Relaxed surfaces of ZnCr4Se3S (P-31m)

Miller indices refer to the conventional cell with roughly a = 6.4 Å, c = 9.1 Å. A slab's termination, or an adsorbate's site, needn't be the most stable one. Unless it was free, the lattice is the bulk crystal's, which may come from another functional.

A (2-1-12) slab (32 Cr, 8 S, 24 Se and 8 Zn atoms), relaxed in r2SCAN with the first 36 atoms held:
72
Lattice="11.1092 0 0 0 11.2458 0 0 0 22.3455" pbc="T T F"
Cr 3.503 3.676 9.745
Cr 3.503 7.57 9.745
Cr 3.426 0 9.839
Se 5.381 1.829 9.808
Se 5.381 9.417 9.808
Zn 7.25 0 9.87
Cr 11.075 0 9.901
Se 9.119 1.829 9.932
S 1.696 1.882 9.87
Cr 7.25 3.727 9.87
Zn 1.696 5.623 9.87
Se 5.338 5.623 9.854
Se 9.163 5.623 9.886
Cr 7.25 7.519 9.87
S 1.696 9.364 9.87
Se 9.119 9.417 9.932
Cr 10.998 3.676 9.995
Cr 10.998 7.57 9.995
Cr 1.573 1.947 12.351
Se 3.452 3.794 12.414
Cr 1.496 5.623 12.444
Se 3.452 7.452 12.414
Cr 1.573 9.298 12.351
Se 3.408 0 12.46
Se 7.233 0 12.491
Zn 10.875 0 12.475
Cr 5.321 1.896 12.475
S 10.875 3.741 12.475
Se 7.19 3.794 12.537
Zn 5.321 5.623 12.475
Cr 9.145 5.623 12.507
Se 7.19 7.452 12.537
S 10.875 7.504 12.475
Cr 5.321 9.35 12.475
Cr 9.068 1.947 12.6
Cr 9.068 9.298 12.6
Zn 3.628 0 7.053
Se 0.018 0 7.159
Se 7.196 0 7.188
Cr 5.405 2.034 7.247
Se 7.35 3.779 7.165
Se 7.35 7.467 7.165
Cr 5.405 9.212 7.247
Cr 9.18 1.845 7.312
S 3.573 3.767 7.259
Se 11.032 3.801 7.312
Cr 5.388 5.623 7.287
Se 11.032 7.445 7.312
S 3.573 7.479 7.259
Cr 9.18 9.401 7.312
Cr 1.81 1.974 7.428
Cr 1.864 5.623 7.356
Zn 9.152 5.623 7.382
Cr 1.81 9.271 7.428
Cr 10.761 3.648 14.917
Cr 10.761 7.597 14.917
Zn 3.419 0 14.964
Cr 10.707 0 14.989
Se 1.539 1.822 15.033
Cr 3.392 3.778 15.034
Cr 3.392 7.467 15.034
Se 1.539 9.424 15.033
Cr 7.183 0 15.058
S 8.998 1.856 15.086
Cr 7.166 3.589 15.099
Cr 7.166 7.657 15.099
S 8.998 9.39 15.086
Se 5.221 1.844 15.181
Se 1.444 5.623 15.186
Se 5.375 5.623 15.158
Se 5.221 9.402 15.181
Zn 8.943 5.623 15.293

A (11-20) slab (32 Cr, 8 S, 24 Se and 8 Zn atoms), relaxed in r2SCAN:
72
Lattice="8.9286 0 0 0 11.2458 0 0 0 28.4073" pbc="T T F"
Se 5.724 0 7.225
Se 7.212 3.798 7.294
Se 7.212 7.448 7.294
Cr 5.954 5.623 8.44
Cr 5.819 2.167 8.477
Cr 5.819 9.079 8.477
Zn 1.736 0 8.753
Zn 4.185 0 9.033
Cr 8.472 3.744 9.455
S 4.307 3.78 9.49
S 4.307 7.465 9.49
Cr 8.472 7.502 9.455
Se 7.264 1.752 10.487
Se 7.264 9.493 10.487
Cr 3.061 1.917 10.575
Cr 3.094 5.623 10.619
Cr 3.061 9.329 10.575
Se 7.214 5.623 10.729
Se 1.374 3.77 11.325
Se 1.374 7.476 11.325
Se 1.359 0 11.39
Cr 5.554 0 11.411
Cr 5.73 3.574 11.476
Cr 5.73 7.672 11.476
Cr 8.783 1.901 12.559
Cr 8.783 9.345 12.559
S 4.339 1.84 12.689
Zn 4.528 5.623 12.692
Zn 8.842 5.623 12.692
S 4.339 9.406 12.689
Cr 2.822 0 13.48
Cr 2.91 3.701 13.611
Cr 2.91 7.545 13.611
Se 7.192 0 13.721
Se 7.204 3.753 13.68
Se 7.204 7.493 13.68
Se 1.398 1.87 14.73
Se 1.41 5.623 14.69
Se 1.398 9.376 14.73
Cr 5.693 1.922 14.8
Cr 5.693 9.324 14.8
Cr 5.78 5.623 14.931
Zn 4.075 0 15.719
Zn 8.688 0 15.718
S 4.263 3.784 15.722
S 4.263 7.462 15.722
Cr 8.748 3.722 15.851
Cr 8.748 7.524 15.851
Cr 2.872 2.049 16.934
Cr 2.872 9.197 16.934
Cr 3.049 5.623 17.001
Se 7.244 5.623 17.02
Se 7.227 1.854 17.086
Se 7.227 9.392 17.086
Se 1.388 0 17.682
Cr 5.508 0 17.793
Cr 5.54 3.706 17.837
Cr 5.54 7.54 17.837
Se 1.338 3.87 17.924
Se 1.338 7.375 17.924
S 4.295 1.842 18.921
S 4.295 9.404 18.921
Cr 0.13 1.879 18.956
Cr 0.13 9.367 18.956
Zn 4.417 5.623 19.381
Zn 6.867 5.623 19.651
Cr 2.783 3.456 19.935
Cr 2.783 7.79 19.935
Cr 2.648 0 19.97
Se 1.39 1.824 21.116
Se 1.39 9.422 21.116
Se 2.875 5.623 21.187

A (10-12) slab (32 Cr, 8 S, 24 Se and 8 Zn atoms), relaxed in r2SCAN:
72
Lattice="6.4842 0 0 -0.1272 14.3587 0 0 0 27.1905" pbc="T T F"
Se 2.246 9.606 7.139
Se 4.169 4.904 7.156
S 6.249 13.735 7.291
Cr 5.651 1.672 7.39
Cr 3.282 7.258 7.567
Cr 1.316 11.924 7.765
Zn 3.61 13.004 7.753
Se 1.064 3.097 8.244
Cr 1.844 0.495 8.296
Zn 6.169 5.209 8.423
Se 5.335 8.151 8.715
Cr 4.122 10.434 8.652
Se 4.085 1.426 9.319
Cr 3.166 4.112 9.397
Cr 1.157 9.05 9.433
Se 1.79 6.501 9.468
S 6.255 11.194 9.595
Cr 5.375 13.504 9.572
Cr 6.378 2.585 10.549
Cr 1.92 12.051 10.647
Se 1.042 0.172 10.778
Se 5.236 5.032 10.787
Cr 3.949 7.41 10.759
S 2.986 9.749 10.877
Zn 6.263 8.27 11.606
Zn 3.191 1.178 11.848
Se 2.101 3.544 11.827
Cr 5.1 10.67 11.8
Se 4.06 13.098 11.784
Cr 0.985 5.925 11.98
Se 5.308 2.107 12.961
S 3.044 6.866 12.998
Cr 1.854 9.147 12.98
Se 0.768 11.574 13.023
Cr 6.242 14.016 13.035
Cr 4.16 4.553 13.167
Cr 5.184 7.695 14.023
Se 2.092 0.674 14.167
Cr 1.006 3.101 14.21
S 6.301 5.383 14.192
Se 4.036 10.142 14.229
Cr 2.975 12.591 14.155
Cr 1.875 6.324 15.21
Zn 6.154 11.071 15.343
Cr 4.244 1.578 15.39
Se 0.759 8.705 15.364
Se 5.157 13.509 15.406
Zn 3.081 3.978 15.584
S 6.358 2.499 16.313
Cr 5.396 4.839 16.432
Se 4.108 7.216 16.403
Se 1.818 12.077 16.412
Cr 0.94 0.197 16.544
Cr 2.967 9.663 16.642
S 3.089 1.055 17.595
Cr 3.843 13.103 17.618
Se 1.07 5.747 17.722
Cr 1.702 3.199 17.757
Cr 6.179 8.137 17.794
Se 5.259 10.822 17.871
Cr 5.222 1.814 18.538
Se 4.009 4.097 18.475
Zn 3.175 7.041 18.767
Se 1.796 9.151 18.947
Cr 1.016 11.754 18.894
Cr 1.544 0.324 19.425
Zn 5.607 13.604 19.438
Cr 6.062 4.99 19.623
Cr 3.694 10.577 19.801
S 2.968 12.873 19.898
Se 5.176 7.344 20.034
Se 0.614 2.642 20.051
